Crystal record: AgCu2I4 (I-4)

The starting structure is a guess, made by putting other elements into another crystal's structure, and relaxing or resizing it with learned potentials.

Our DFT code relaxed the cell in r2SCAN, with our DFT code's soft PAW datasets, plane waves to 500 eV, Gaussian smearing of 0.1 eV. A copy was also relaxed with the hybrid HSE06 (our DFT code), PBEsol (our DFT code) and the machine-learned potential PET-OMat-S.

Computing times, on virtual CPUs of a shared AMD EPYC server
Method | k-points | One run
r2SCAN (our DFT code) | 9×9×9 | 4.2 min on 1 CPU
PBEsol (our DFT code) | 9×9×9 | 2.3 min on 1 CPU
MS2 (VASP) | 9×9×9 | not given
OFR2 (VASP) | 9×9×9 | not given
HSE06 (our DFT code) | 7×7×7 | 76 s on 12 CPUs
HSE06 (VASP) | 8×8×8 | not given
PET-OMat-S | n/a | under 1 s on 1 CPU
One run is the wall time to compute the 7-atom cell from scratch, at fixed geometry with those k-points, plus any analysis of its bands, orbitals and charges, which differs between methods. HSE06 (VASP) takes its exact exchange from every second k-point along each axis.

The formation energy's elemental references include the I2 molecule. HSE06 tends to make a metal's bands too wide and its moments too large, so a GGA is often nearer to measurement. The density of states is a broadened average over interpolated bands, and can be 20% or more from the value at the Fermi level itself.

The crystal is tetragonal (I-4). Its primitive cell in fractional coordinates:
a, b, c = 7.385, 7.385, 7.385 Å; α, β, γ = 130.5°, 130.5°, 72.62°
Cu 0.5 0.5 0
Cu 0.25 0.75 0.5
Ag 0 0 0
I 0.396 0.8644 0.9962
I 0.1356 0.1318 0.5317
I 0.8682 0.3999 0.0038
I 0.6001 0.604 0.4683

Property | Method and value
Formation energy (eV/atom) | r2SCAN gives −0.381, HSE06 gives −0.364, PBEsol gives −0.341, PET-OMat-S gives −0.315
Volume per atom (Å³) | r2SCAN gives 32.52, HSE06 gives 33.19, PBEsol gives 30.56, PET-OMat-S gives 33.18
Bulk modulus (GPa) | PBEsol gives 21, PET-OMat-S gives 16
Density of states at E_F (states/eV per atom) | r2SCAN gives 0.80, HSE06 gives 0.66, PBEsol gives 0.71
Shear modulus (GPa) | PBEsol gives 9, PET-OMat-S gives 6
Debye temperature from elasticity (K) | PBEsol gives 133, PET-OMat-S gives 115

It has no band gap in r2SCAN, and the states at the Fermi level are mainly I p and Cu d. It has none in HSE06 either. The tight-binding model GFN1-xTB disagrees on the density of states at E_F, giving 1.16 states/eV per atom.

At 0 K, r2SCAN finds no imaginary vibration at the zone centre.